Tetragonal CsNa2AsO4 from first principles

This crystal was modelled from CsK2AsO4 (I-42m; itself a constructed crystal) by replacing K by Na.

How was it computed?
Structure relaxed by HSE06 in the program VASP. Relaxed separately: r2SCAN (VASP) and the machine-learned potential MACE-MPA-0+D3(BJ).

Computing times, on virtual CPUs of a shared Intel Xeon server
Method | k-points | One run
HSE06 (VASP) | 3×3×3 | 4.9 min on 2 CPUs
r2SCAN (VASP) | 5×5×5 | 1.7 min on 1 CPU
r2SCANh (VASP) | 3×3×3 | 3.2 min on 4 CPUs
HSE06+BSE (VASP) | 5×5×5 | 12 min on 16 CPUs
MACE-MPA-0+D3(BJ) | n/a | under 1 s on 1 CPU
One run is the wall time to compute the 8-atom cell from scratch, at fixed geometry with those k-points, plus any analysis of its bands, orbitals and charges, which differs between methods. Semilocal runs correct the energies, forces and stresses of HSE06 (VASP) for a coarse k-mesh, and a single run's time leaves them out. The time of a method with +BSE in its name includes its semilocal bands and screening, but not the run whose gap it borrows.

The HSE06 k-mesh is coarse, which can put its gap about 0.05 eV off.

Where are the atoms?
The crystal is tetragonal (I-42m). Its primitive cell in JSON:
{"lattice_angstrom": [[0.0, 3.9296, -4.1625], [0.0, 3.9296, 4.1625], [4.1625, -3.9296, 0.0]], "species": ["O", "O", "O", "O", "Na", "Na", "As", "Cs"], "fractional": [[0.5402, 0.5402, 0.3327], [0.4598, 0.7925, 0.0], [0.2075, 0.2075, 0.6673], [0.7925, 0.4598, 0.0], [0.75, 0.25, 0.5], [0.25, 0.75, 0.5], [0.5, 0.5, 0.0], [0.0, 0.0, 0.0]]}

As has 4 O at 1.70 Å.

What does the calculation predict?
Property | Method and value
Band gap (eV) | HSE06 gives 5.18, r2SCAN gives 4.09
Formation energy (eV/atom) | HSE06 gives −1.755, r2SCAN gives −1.877, MACE-MPA-0+D3(BJ) gives −1.887
Volume per atom (Å³) | HSE06 gives 17.02, r2SCAN gives 16.77, MACE-MPA-0+D3(BJ) gives 16.91
Bulk modulus (GPa) | MACE-MPA-0+D3(BJ) gives 46
Harmonic-mean electron mass (m_e) | r2SCAN gives 0.433

In HSE06 the gap is direct; the valence edge is mainly O p. Excitons were added by the Bethe-Salpeter equation (HSE06+BSE, in VASP), on PBEsol bands moved rigidly to the gap of HSE06. In tests, such excitons' binding energies lay up to 35% above those of published calculations. The ions are held still. In a polar crystal their screening weakens the real binding, at times severalfold if it is well under 1 eV. The equation's k-mesh and limited bands can put its refractive index 5% off, or 10% near the absorption edge. HSE06's gap is often 1 to 3 eV too narrow in a wide-gap crystal, and about 1 eV in a thin film, which puts the excitons too low by as much, and an index up to 15% too high. In HSE06+BSE, the lowest direct exciton's binding energy is 1.10 eV, the lowest bright exciton's energy is 4.07 eV and the mean refractive index at 589 nm is 1.77. The binding energy counts from the smallest direct gap, and that exciton is bright.

What is known of its stability?
At 0 K, MACE-MPA-0+D3(BJ) finds no imaginary vibration in a supercell of 64 atoms.